Relaxed point defects in PbBiO2Cl (Cmcm)

Each is one defect in a periodic cell, named by the atoms that it adds and removes. Nearby atoms may have rearranged, and its site needn't be the most stable one. Unless it was free, the lattice is the bulk crystal's, which may come from another functional.

Pb in place of one Bi atom (Bi11Cl12O24Pb13, charge +1, atomic moments summing to 1.7 μB), loosely relaxed in r2SCAN:
60
Lattice="0 0 -11.1839 8.4732 -6.2508 -5.592 -8.4732 -6.2508 -5.592" pbc="T T T"
Pb 0.001 -11.299 -20.967
Cl -0.004 -9.279 -18.143
O -7.102 -6.288 -16.796
O -4.179 -6.255 -16.764
O 4.19 -6.266 -16.759
O 7.095 -6.281 -16.801
Bi 0 -11.386 -15.375
Cl -2.859 -9.414 -15.368
Cl 2.862 -9.396 -15.382
Pb -0.001 -7.571 -15.378
Pb -5.674 -7.508 -15.377
Pb 5.674 -7.504 -15.376
Bi -2.821 -5.135 -15.374
Bi 2.824 -5.139 -15.38
O -7.1 -6.282 -13.954
O -4.186 -6.261 -13.99
O 4.187 -6.254 -13.991
O 7.094 -6.288 -13.954
O -1.499 -6.242 -13.974
O 1.5 -6.241 -13.978
Cl 0.008 -9.273 -12.61
Bi -2.825 -7.368 -12.573
Bi 2.819 -7.368 -12.577
Pb -5.654 -4.925 -12.569
Pb -0.003 -4.923 -12.573
Pb 5.656 -4.923 -12.567
Cl -2.838 -3.033 -12.535
Cl 2.819 -3.031 -12.55
O -7.138 -6.251 -11.178
O -1.487 -6.261 -11.175
O 1.483 -6.252 -11.185
O 4.166 -6.251 -11.189
O -4.172 -6.236 -11.192
O 7.133 -6.239 -11.183
Cl -2.854 -9.377 -9.785
Cl 2.862 -9.386 -9.788
Pb -5.644 -7.58 -9.784
Pb -0.003 -7.586 -9.785
Pb 5.648 -7.583 -9.786
Bi -2.821 -5.139 -9.783
Bi 2.822 -5.141 -9.786
Cl -0.003 -3.112 -9.786
O -4.162 -6.252 -8.382
O 1.486 -6.262 -8.394
O -7.135 -6.245 -8.388
O -1.481 -6.249 -8.386
O 4.17 -6.238 -8.378
O 7.139 -6.249 -8.387
Bi -2.817 -7.369 -6.996
Bi 2.824 -7.369 -6.998
Pb -5.651 -4.923 -7.001
Pb 0 -4.922 -6.999
Pb 5.659 -4.928 -7.002
Cl -2.823 -3.031 -7.029
Cl 2.832 -3.033 -7.023
Bi -0.004 -1.124 -6.981
O -1.496 -6.244 -5.593
O 1.502 -6.235 -5.6
Cl 0.009 -3.181 -4.194
Bi 0.004 -1.124 -1.404
